Relaxed structures: amorphous La0.6Si0.4O1.03N0.44 on 4H-SiC

The learned potential PET-MAD made the insulator by melting and quenching. DFT then relaxed each cell, the stacks only partly.

A periodic stack with two interfaces, and hydrogen caps where the channel is cut (C120H24La24N20O50Si136), relaxed in r2SCAN:
374
Lattice="9.2284 5.328 0 -9.2284 5.328 0 0 0 46.5096" pbc="T T T"
Si 1.569 2.605 0.093
Si -1.536 2.683 0.129
Si -2.939 5.522 0.093
Si 0.042 5.27 0.214
C -4.537 4.471 0.501
C 4.631 4.494 0.523
C 3.055 7.132 0.508
C -1.537 9.683 0.474
C 1.536 9.761 0.546
C -6.124 7.05 0.615
C 6.149 7.095 0.621
C -0.011 1.756 0.687
C -1.531 4.441 0.706
C 1.593 4.406 0.732
C -0.025 7.052 0.687
C -3.167 7.175 0.823
Si 0.003 1.767 2.541
Si -7.689 4.442 2.463
Si -4.597 4.454 2.461
Si 4.62 4.455 2.478
Si -6.142 7.084 2.494
Si -0.004 7.104 2.539
Si 3.07 7.11 2.456
Si 6.143 7.095 2.512
Si -1.54 9.74 2.464
Si -1.544 4.438 2.567
Si 1.556 4.435 2.564
Si -3.096 7.118 2.608
C -1.538 0.888 3.142
C 1.538 0.888 3.142
C -6.152 3.552 3.142
C -3.076 3.552 3.142
C 0 3.552 3.142
C 3.076 3.552 3.142
C 6.152 3.552 3.142
C -4.614 6.216 3.142
C -1.538 6.216 3.142
C 1.538 6.216 3.142
C 4.614 6.216 3.142
C 0 8.88 3.142
Si -1.538 0.888 5.036
Si 1.538 0.888 5.036
Si -6.152 3.552 5.036
Si -3.076 3.552 5.036
Si 0 3.552 5.036
Si 3.076 3.552 5.036
Si 6.152 3.552 5.036
Si -4.614 6.216 5.036
Si -1.538 6.216 5.036
Si 1.538 6.216 5.036
Si 4.614 6.216 5.036
Si 0 8.88 5.036
C -3.076 1.776 5.666
C 0 1.776 5.666
C 3.076 1.776 5.666
C -7.69 4.44 5.666
C -4.614 4.44 5.666
C -1.538 4.44 5.666
C 1.538 4.44 5.666
C 4.614 4.44 5.666
C 7.69 4.44 5.666
C -3.076 7.104 5.666
C 0 7.104 5.666
C 3.076 7.104 5.666
Si -3.076 1.776 7.554
Si 0 1.776 7.554
Si 3.076 1.776 7.554
Si -7.69 4.44 7.554
Si -4.614 4.44 7.554
Si -1.538 4.44 7.554
Si 1.538 4.44 7.554
Si 4.614 4.44 7.554
Si 7.69 4.44 7.554
Si -3.076 7.104 7.554
Si 0 7.104 7.554
Si 3.076 7.104 7.554
C 0 0 8.178
C -4.614 2.664 8.178
C -1.538 2.664 8.178
C 1.538 2.664 8.178
C 4.614 2.664 8.178
C -6.152 5.328 8.178
C -3.076 5.328 8.178
C 0 5.328 8.178
C 3.076 5.328 8.178
C 6.152 5.328 8.178
C -1.538 7.992 8.178
C 1.538 7.992 8.178
Si 0 0 10.071
Si -4.614 2.664 10.071
Si -1.538 2.664 10.071
Si 1.538 2.664 10.071
Si 4.614 2.664 10.071
Si -6.152 5.328 10.071
Si -3.076 5.328 10.071
Si 0 5.328 10.071
Si 3.076 5.328 10.071
Si 6.152 5.328 10.071
Si -1.538 7.992 10.071
Si 1.538 7.992 10.071
C -3.076 1.776 10.702
C 0 1.776 10.702
C 3.076 1.776 10.702
C -7.69 4.44 10.702
C -4.614 4.44 10.702
C -1.538 4.44 10.702
C 1.538 4.44 10.702
C 4.614 4.44 10.702
C 7.69 4.44 10.702
C -3.076 7.104 10.702
C 0 7.104 10.702
C 3.076 7.104 10.702
H -3.076 1.776 11.772
H 0 1.776 11.772
H 3.076 1.776 11.772
H -7.69 4.44 11.772
H -4.614 4.44 11.772
H -1.538 4.44 11.772
H 1.538 4.44 11.772
H 4.614 4.44 11.772
H 7.69 4.44 11.772
H -3.076 7.104 11.772
H 0 7.104 11.772
H 3.076 7.104 11.772
H -3.076 1.776 15.632
H 0 1.776 15.632
H 3.076 1.776 15.632
H -7.69 4.44 15.632
H -4.614 4.44 15.632
H -1.538 4.44 15.632
H 1.538 4.44 15.632
H 4.614 4.44 15.632
H 7.69 4.44 15.632
H -3.076 7.104 15.632
H 0 7.104 15.632
H 3.076 7.104 15.632
C -3.076 1.776 16.702
C 0 1.776 16.702
C 3.076 1.776 16.702
C -7.69 4.44 16.702
C -4.614 4.44 16.702
C -1.538 4.44 16.702
C 1.538 4.44 16.702
C 4.614 4.44 16.702
C 7.69 4.44 16.702
C -3.076 7.104 16.702
C 0 7.104 16.702
C 3.076 7.104 16.702
Si 0 0 17.333
Si -4.614 2.664 17.333
Si -1.538 2.664 17.333
Si 1.538 2.664 17.333
Si 4.614 2.664 17.333
Si -6.152 5.328 17.333
Si -3.076 5.328 17.333
Si 0 5.328 17.333
Si 3.076 5.328 17.333
Si 6.152 5.328 17.333
Si -1.538 7.992 17.333
Si 1.538 7.992 17.333
C 0 0 19.227
C -4.614 2.664 19.227
C -1.538 2.664 19.227
C 1.538 2.664 19.227
C 4.614 2.664 19.227
C -6.152 5.328 19.227
C -3.076 5.328 19.227
C 0 5.328 19.227
C 3.076 5.328 19.227
C 6.152 5.328 19.227
C -1.538 7.992 19.227
C 1.538 7.992 19.227
Si -3.076 1.776 19.85
Si 0 1.776 19.85
Si 3.076 1.776 19.85
Si -7.69 4.44 19.85
Si -4.614 4.44 19.85
Si -1.538 4.44 19.85
Si 1.538 4.44 19.85
Si 4.614 4.44 19.85
Si 7.69 4.44 19.85
Si -3.076 7.104 19.85
Si 0 7.104 19.85
Si 3.076 7.104 19.85
C -3.076 1.776 21.738
C 0 1.776 21.738
C 3.076 1.776 21.738
C -7.69 4.44 21.738
C -4.614 4.44 21.738
C -1.538 4.44 21.738
C 1.538 4.44 21.738
C 4.614 4.44 21.738
C 7.69 4.44 21.738
C -3.076 7.104 21.738
C 0 7.104 21.738
C 3.076 7.104 21.738
Si -1.538 0.888 22.368
Si 1.538 0.888 22.368
Si -6.152 3.552 22.368
Si -3.076 3.552 22.368
Si 0 3.552 22.368
Si 3.076 3.552 22.368
Si 6.152 3.552 22.368
Si -4.614 6.216 22.368
Si -1.538 6.216 22.368
Si 1.538 6.216 22.368
Si 4.614 6.216 22.368
Si 0 8.88 22.368
C -1.538 0.888 24.262
C 1.538 0.888 24.262
C -6.152 3.552 24.262
C -3.076 3.552 24.262
C 0 3.552 24.262
C 3.076 3.552 24.262
C 6.152 3.552 24.262
C -4.614 6.216 24.262
C -1.538 6.216 24.262
C 1.538 6.216 24.262
C 4.614 6.216 24.262
C 0 8.88 24.262
Si -1.556 4.422 24.831
Si 1.558 4.428 24.82
Si -0.001 7.122 24.836
Si -0.004 1.779 24.875
Si -7.676 4.434 24.948
Si 4.619 4.44 24.904
Si 7.676 4.436 24.875
Si -4.618 4.45 24.937
Si -6.15 7.099 24.938
Si -3.086 7.115 24.902
Si 3.088 7.103 24.917
Si 6.149 7.103 24.905
C -0.016 1.805 26.72
C 1.557 4.426 26.722
C 7.668 4.434 26.733
C -3.09 1.796 26.766
C 3.077 1.796 26.844
C -1.548 4.423 26.755
C 4.612 4.427 26.779
C -4.599 4.467 26.849
Si 0.01 5.301 26.807
C -3.075 7.132 26.783
C -0.012 7.101 26.755
C 3.094 7.083 26.801
C 1.542 9.746 26.902
Si -0.04 0.034 27.256
Si 1.497 2.656 27.42
Si 3.091 5.296 27.423
Si 6.118 5.345 27.398
Si -3.041 5.38 27.408
Si -1.552 8.018 27.422
Si -4.61 2.671 27.453
Si -1.558 2.657 27.484
Si 4.63 2.68 27.486
Si 1.562 7.888 27.524
Si -6.126 5.376 27.599
O -0.281 0.201 28.878
O 1.376 2.803 29.018
O 3 5.082 29.018
O -2.736 5.441 29.01
O -4.676 2.707 29.096
N 6.217 5.413 29.103
O -4.475 8.045 29.133
O -1.423 7.952 29.069
N -1.596 2.602 29.183
N 1.433 7.566 29.192
N -6.078 5.447 29.319
Si -1.624 0.985 29.571
La -0.224 5.831 29.656
La 1.22 9.628 30.189
La -4.228 4.529 30.494
La 2.854 2.565 30.658
La 6.321 3.73 30.676
La 3.588 6.494 30.695
O 7.868 5.753 31.087
O 1.455 5.613 31.519
O -6.13 3.581 31.721
N -1.157 4.915 31.699
O 4.347 4.196 31.779
O 0.904 3.107 32.266
Si 0.448 4.672 32.343
O 5.349 6.905 32.459
La -1.752 2.051 32.645
O 0.838 9.875 32.556
Si -6.753 4.609 32.872
N -6.043 6.134 32.877
Si -1.612 5.422 33.271
O -2.079 6.979 33.447
O -2.717 4.42 33.876
N 0.006 5.137 33.955
La 4.797 5.196 34.072
N 7.175 4.874 34.202
La -0.231 8.521 34.234
O 2.323 9.036 34.28
La 1.651 2.487 34.443
La -4.261 6.529 34.694
O 3.786 3.192 34.796
O -0.906 1.886 34.988
Si 7.847 5.711 35.523
O 3.768 7.151 35.46
Si 3.283 8.688 35.539
O -4.746 4.401 35.621
Si 0.317 5.357 35.658
O -7.024 6.209 36.029
O 0.579 6.931 35.954
O 1.632 4.465 36.062
La -2.727 3.361 36.188
N -0.161 10.08 36.291
O -1.009 4.876 36.463
O 6.575 5.944 36.612
Si -7.838 5.096 36.936
O 2.34 8.988 36.904
N -3.847 7.258 37.053
La 2.689 6.315 37.554
La 3.149 2.444 37.746
O 5.001 7.445 38.033
La -1.824 8.794 38.014
Si 6.434 6.654 38.221
N -1.453 2.315 38.337
O -3.415 4.689 38.258
O 4.031 4.508 38.398
O -7.68 5.688 38.437
Si -3.535 6.322 38.43
O 1.198 5.279 38.868
La -0.998 4.6 38.962
O -2.086 6.773 39.068
N 6.448 5.371 39.337
N -4.828 6.49 39.529
La -5.324 3.964 39.635
O -0.25 9.014 39.71
Si 4.834 5.035 39.783
La -0.24 0.974 40.076
O 3.872 6.301 40.255
O -0.114 3.322 40.681
O 2.427 2.239 40.901
N 4.615 3.801 40.949
La 2.092 4.773 40.899
Si -5.151 7.481 40.877
Si 0.143 8.668 41.261
O 1.018 7.29 41.528
O -5.017 3.991 41.747
O 1.08 9.923 41.747
O -1.238 8.54 42.174
Si -0.556 3.409 42.272
O -4.602 6.895 42.317
O -1.762 4.498 42.412
N -0.852 1.734 42.634
N 0.878 4.25 42.832
La 5.804 3.603 43.13
La 1.901 1.127 43.181
La -0.493 6.55 43.431
La 2.789 8.135 43.368
La -3.823 4.944 43.574
Si -1.336 1.247 44.18
Si 1.446 4.213 44.405
N -6.077 5.127 44.606
O 6.546 5.589 44.672
N 1.025 7.887 44.731
O -0.116 0.318 44.826
O -4.521 2.694 44.759
O 2.774 5.187 44.786
N 1.608 2.667 44.924
O 4.753 2.767 44.887
O -1.565 2.647 44.992
O 0.187 5.029 45.115
N -2.181 6.467 45.15
Si -6.129 5.282 46.316
Si -4.583 2.678 46.399
Si 6.215 5.362 46.421
Si 1.406 7.976 46.384
Si 4.6 2.681 46.5
Si -9.223 5.327 46.483
Si 3.049 5.333 46.477
Si -1.634 7.726 46.49

A periodic stack with two interfaces, and hydrogen caps where the channel is cut (C120H24La24N20O50Si136), relaxed in r2SCAN:
374
Lattice="9.2284 5.328 0 -9.2284 5.328 0 0 0 46.2211" pbc="T T T"
Si 6.135 5.341 0.035
Si -0.065 5.372 0.008
Si -1.566 8.002 0.005
Si -4.581 2.708 0.072
Si 9.215 5.332 0.05
Si 1.473 7.995 0.092
C -0.024 1.798 0.544
C 3.07 7.115 0.548
C -3.065 1.787 0.616
C -1.576 4.436 0.646
C 4.612 4.409 0.611
C 1.563 4.457 0.598
C 7.666 4.463 0.638
C -6.186 7.068 0.603
C -3.087 7.113 0.624
C -4.618 4.459 0.662
C -0.033 7.136 0.698
C 1.516 9.76 0.67
Si -3.063 1.785 2.506
Si -0.011 1.785 2.483
Si -4.609 4.447 2.525
Si -1.545 4.437 2.498
Si 1.543 4.444 2.495
Si 4.611 4.427 2.51
Si 7.685 4.442 2.52
Si -6.158 7.095 2.5
Si -3.074 7.102 2.507
Si -0.011 7.104 2.54
Si 3.074 7.104 2.51
Si 1.534 9.767 2.538
C -1.538 0.888 3.142
C 1.538 0.888 3.142
C -6.152 3.552 3.142
C -3.076 3.552 3.142
C 0 3.552 3.142
C 3.076 3.552 3.142
C 6.152 3.552 3.142
C -4.614 6.216 3.142
C -1.538 6.216 3.142
C 1.538 6.216 3.142
C 4.614 6.216 3.142
C 0 8.88 3.142
Si -1.538 0.888 5.036
Si 1.538 0.888 5.036
Si -6.152 3.552 5.036
Si -3.076 3.552 5.036
Si 0 3.552 5.036
Si 3.076 3.552 5.036
Si 6.152 3.552 5.036
Si -4.614 6.216 5.036
Si -1.538 6.216 5.036
Si 1.538 6.216 5.036
Si 4.614 6.216 5.036
Si 0 8.88 5.036
C -3.076 1.776 5.666
C 0 1.776 5.666
C 3.076 1.776 5.666
C -7.69 4.44 5.666
C -4.614 4.44 5.666
C -1.538 4.44 5.666
C 1.538 4.44 5.666
C 4.614 4.44 5.666
C 7.69 4.44 5.666
C -3.076 7.104 5.666
C 0 7.104 5.666
C 3.076 7.104 5.666
Si -3.076 1.776 7.554
Si 0 1.776 7.554
Si 3.076 1.776 7.554
Si -7.69 4.44 7.554
Si -4.614 4.44 7.554
Si -1.538 4.44 7.554
Si 1.538 4.44 7.554
Si 4.614 4.44 7.554
Si 7.69 4.44 7.554
Si -3.076 7.104 7.554
Si 0 7.104 7.554
Si 3.076 7.104 7.554
C 0 0 8.178
C -4.614 2.664 8.178
C -1.538 2.664 8.178
C 1.538 2.664 8.178
C 4.614 2.664 8.178
C -6.152 5.328 8.178
C -3.076 5.328 8.178
C 0 5.328 8.178
C 3.076 5.328 8.178
C 6.152 5.328 8.178
C -1.538 7.992 8.178
C 1.538 7.992 8.178
Si 0 0 10.071
Si -4.614 2.664 10.071
Si -1.538 2.664 10.071
Si 1.538 2.664 10.071
Si 4.614 2.664 10.071
Si -6.152 5.328 10.071
Si -3.076 5.328 10.071
Si 0 5.328 10.071
Si 3.076 5.328 10.071
Si 6.152 5.328 10.071
Si -1.538 7.992 10.071
Si 1.538 7.992 10.071
C -3.076 1.776 10.702
C 0 1.776 10.702
C 3.076 1.776 10.702
C -7.69 4.44 10.702
C -4.614 4.44 10.702
C -1.538 4.44 10.702
C 1.538 4.44 10.702
C 4.614 4.44 10.702
C 7.69 4.44 10.702
C -3.076 7.104 10.702
C 0 7.104 10.702
C 3.076 7.104 10.702
H -3.076 1.776 11.772
H 0 1.776 11.772
H 3.076 1.776 11.772
H -7.69 4.44 11.772
H -4.614 4.44 11.772
H -1.538 4.44 11.772
H 1.538 4.44 11.772
H 4.614 4.44 11.772
H 7.69 4.44 11.772
H -3.076 7.104 11.772
H 0 7.104 11.772
H 3.076 7.104 11.772
H -3.076 1.776 15.632
H 0 1.776 15.632
H 3.076 1.776 15.632
H -7.69 4.44 15.632
H -4.614 4.44 15.632
H -1.538 4.44 15.632
H 1.538 4.44 15.632
H 4.614 4.44 15.632
H 7.69 4.44 15.632
H -3.076 7.104 15.632
H 0 7.104 15.632
H 3.076 7.104 15.632
C -3.076 1.776 16.702
C 0 1.776 16.702
C 3.076 1.776 16.702
C -7.69 4.44 16.702
C -4.614 4.44 16.702
C -1.538 4.44 16.702
C 1.538 4.44 16.702
C 4.614 4.44 16.702
C 7.69 4.44 16.702
C -3.076 7.104 16.702
C 0 7.104 16.702
C 3.076 7.104 16.702
Si 0 0 17.333
Si -4.614 2.664 17.333
Si -1.538 2.664 17.333
Si 1.538 2.664 17.333
Si 4.614 2.664 17.333
Si -6.152 5.328 17.333
Si -3.076 5.328 17.333
Si 0 5.328 17.333
Si 3.076 5.328 17.333
Si 6.152 5.328 17.333
Si -1.538 7.992 17.333
Si 1.538 7.992 17.333
C 0 0 19.227
C -4.614 2.664 19.227
C -1.538 2.664 19.227
C 1.538 2.664 19.227
C 4.614 2.664 19.227
C -6.152 5.328 19.227
C -3.076 5.328 19.227
C 0 5.328 19.227
C 3.076 5.328 19.227
C 6.152 5.328 19.227
C -1.538 7.992 19.227
C 1.538 7.992 19.227
Si -3.076 1.776 19.85
Si 0 1.776 19.85
Si 3.076 1.776 19.85
Si -7.69 4.44 19.85
Si -4.614 4.44 19.85
Si -1.538 4.44 19.85
Si 1.538 4.44 19.85
Si 4.614 4.44 19.85
Si 7.69 4.44 19.85
Si -3.076 7.104 19.85
Si 0 7.104 19.85
Si 3.076 7.104 19.85
C -3.076 1.776 21.738
C 0 1.776 21.738
C 3.076 1.776 21.738
C -7.69 4.44 21.738
C -4.614 4.44 21.738
C -1.538 4.44 21.738
C 1.538 4.44 21.738
C 4.614 4.44 21.738
C 7.69 4.44 21.738
C -3.076 7.104 21.738
C 0 7.104 21.738
C 3.076 7.104 21.738
Si -1.538 0.888 22.369
Si 1.538 0.888 22.369
Si -6.152 3.552 22.369
Si -3.076 3.552 22.369
Si 0 3.552 22.369
Si 3.076 3.552 22.369
Si 6.152 3.552 22.369
Si -4.614 6.216 22.369
Si -1.538 6.216 22.369
Si 1.538 6.216 22.369
Si 4.614 6.216 22.369
Si 0 8.88 22.369
C -1.538 0.888 24.262
C 1.538 0.888 24.262
C -6.152 3.552 24.262
C -3.076 3.552 24.262
C 0 3.552 24.262
C 3.076 3.552 24.262
C 6.152 3.552 24.262
C -4.614 6.216 24.262
C -1.538 6.216 24.262
C 1.538 6.216 24.262
C 4.614 6.216 24.262
C 0 8.88 24.262
Si 1.544 9.759 24.845
Si -3.073 1.778 24.922
Si -0.001 1.777 24.873
Si -4.609 4.438 24.912
Si -1.529 4.441 24.866
Si 1.543 4.439 24.875
Si 4.61 4.437 24.929
Si -6.149 7.099 24.863
Si -3.076 7.099 24.909
Si -0.008 7.109 24.888
Si 3.09 7.106 24.895
Si -1.546 9.758 24.893
C -1.493 4.436 26.73
C -6.148 7.086 26.724
C 1.559 9.745 26.696
C 0.014 1.765 26.773
C -4.589 4.437 26.85
C 1.552 4.433 26.754
C -3.08 7.081 26.814
C -0.01 7.118 26.759
C 3.117 7.116 26.789
C -1.556 9.75 26.766
C -3.055 1.786 26.852
C 4.598 4.428 26.896
Si 0.001 10.612 27.249
Si 0.037 5.357 27.348
Si 1.539 7.98 27.328
Si -1.49 2.683 27.388
Si 1.56 2.657 27.35
Si -6.167 5.318 27.368
Si -3.004 5.301 27.398
Si 3.034 5.361 27.422
Si -4.63 7.933 27.409
Si -4.583 2.672 27.512
Si 6.178 5.318 27.49
Si -1.563 7.988 27.532
O 0.144 10.447 28.876
O 1.723 2.596 28.994
O -2.67 5.116 29.032
O -1.3 2.903 29.055
O 6.209 5.338 29.098
N -6.445 5.388 29.1
N 0.09 5.397 29.094
O 2.752 5.575 29.073
O -4.872 7.693 29.085
O -1.73 7.962 29.114
N 1.522 8.015 29.068
O -4.54 2.745 29.177
Si 1.466 9.655 29.597
Si 2.908 1.691 29.703
Si -1.224 4.453 29.701
Si 1.396 6.397 29.814
Si -4.235 2.802 30.793
La 4.457 4.706 30.836
La 7.994 5.783 30.753
La -2.869 6.696 31.006
O 0.995 9.886 31.08
O 2.951 1.975 31.261
O -1.396 4.572 31.264
N 1.592 6.339 31.461
N 5.56 6.771 31.551
N -4.775 4.052 31.716
O 6.328 3.719 31.893
O 0.002 1.871 32.127
N -0.939 7.357 32.426
La 1.261 3.938 32.703
Si 0.691 7.048 32.796
O 3.538 4.692 32.855
La -7.226 5.49 32.876
Si -1.7 8.753 32.975
O 8.343 4.825 33.089
N -3.792 6.277 33.188
Si -4.224 4.65 33.256
O 1.478 8.393 33.37
La 3.588 6.999 33.498
La -1.7 1.732 33.814
O -3.02 3.77 34.013
N 0.849 5.913 34.119
O -5.52 4.357 34.252
La -1.73 5.816 34.519
O 5.473 5.953 34.504
O -2.119 8.401 34.533
O 2.378 2.769 34.626
O -0.151 3.142 34.844
La 4.757 2.921 34.926
O 0.991 0.675 35.055
Si 1.092 2.24 35.524
La 0.022 9.25 35.567
Si 5.828 5.932 36.098
N 7.524 5.988 36.344
O -3.717 6.479 36.275
La 1.307 5.114 36.614
O 1.914 8.475 36.626
La -5.13 4.313 36.682
O -0.942 5.267 36.723
N 4.919 4.691 36.918
N 5.082 7.303 36.956
N 1.117 2.708 37.135
La -1.642 2.998 37.426
O -0.809 8.415 37.625
Si 4.418 6.028 37.945
La -2.335 6.603 38.234
O 2.844 6.075 38.322
O -3.25 4.464 38.455
O -6.236 4.947 38.648
La 7.4 4.961 38.652
La 1.325 8.111 38.789
La 1.455 1.537 39.166
O -1.039 1.863 39.332
O 0.111 5.987 39.313
O 5.219 5.824 39.396
N 0.208 9.938 39.843
O 1.645 3.807 40.017
La -4.61 4.885 40.319
N -3.882 7.233 40.295
Si 0.656 5.054 40.543
La 3.876 4.346 40.637
N -5.041 7.085 41.153
Si 0.766 10.099 41.389
O 1.735 5.922 41.537
O -6.835 4.403 41.585
N -0.547 4.382 41.561
La -1.506 2.332 41.664
O 0.635 1.016 41.863
O -3.595 3.669 42.334
O 4.588 6.35 42.426
O 0.061 9 42.427
O 4.983 3.946 42.646
La -3.005 7.216 42.906
La 3.063 7.94 42.974
La -6.465 6.714 43.118
La 0.638 4.699 43.543
Si 4.764 5.23 43.585
Si -3.126 3.744 43.922
Si -0.11 8.915 44.04
N -1.679 2.9 44.31
N -3.128 5.329 44.469
O 3.309 5.367 44.484
N -1.445 8.07 44.513
O -4.427 2.841 44.629
O 1.515 2.769 44.554
O -6.241 5.027 44.588
O 6.001 5.385 44.604
O -4.718 7.749 44.58
O 1.259 8.04 44.601
O 0.031 10.434 44.62
Si -1.554 2.718 46.053
Si 1.535 2.676 46.204
Si -6.169 5.261 46.212
Si 3.116 5.312 46.216
Si -3.081 5.359 46.183
Si -4.641 7.925 46.188
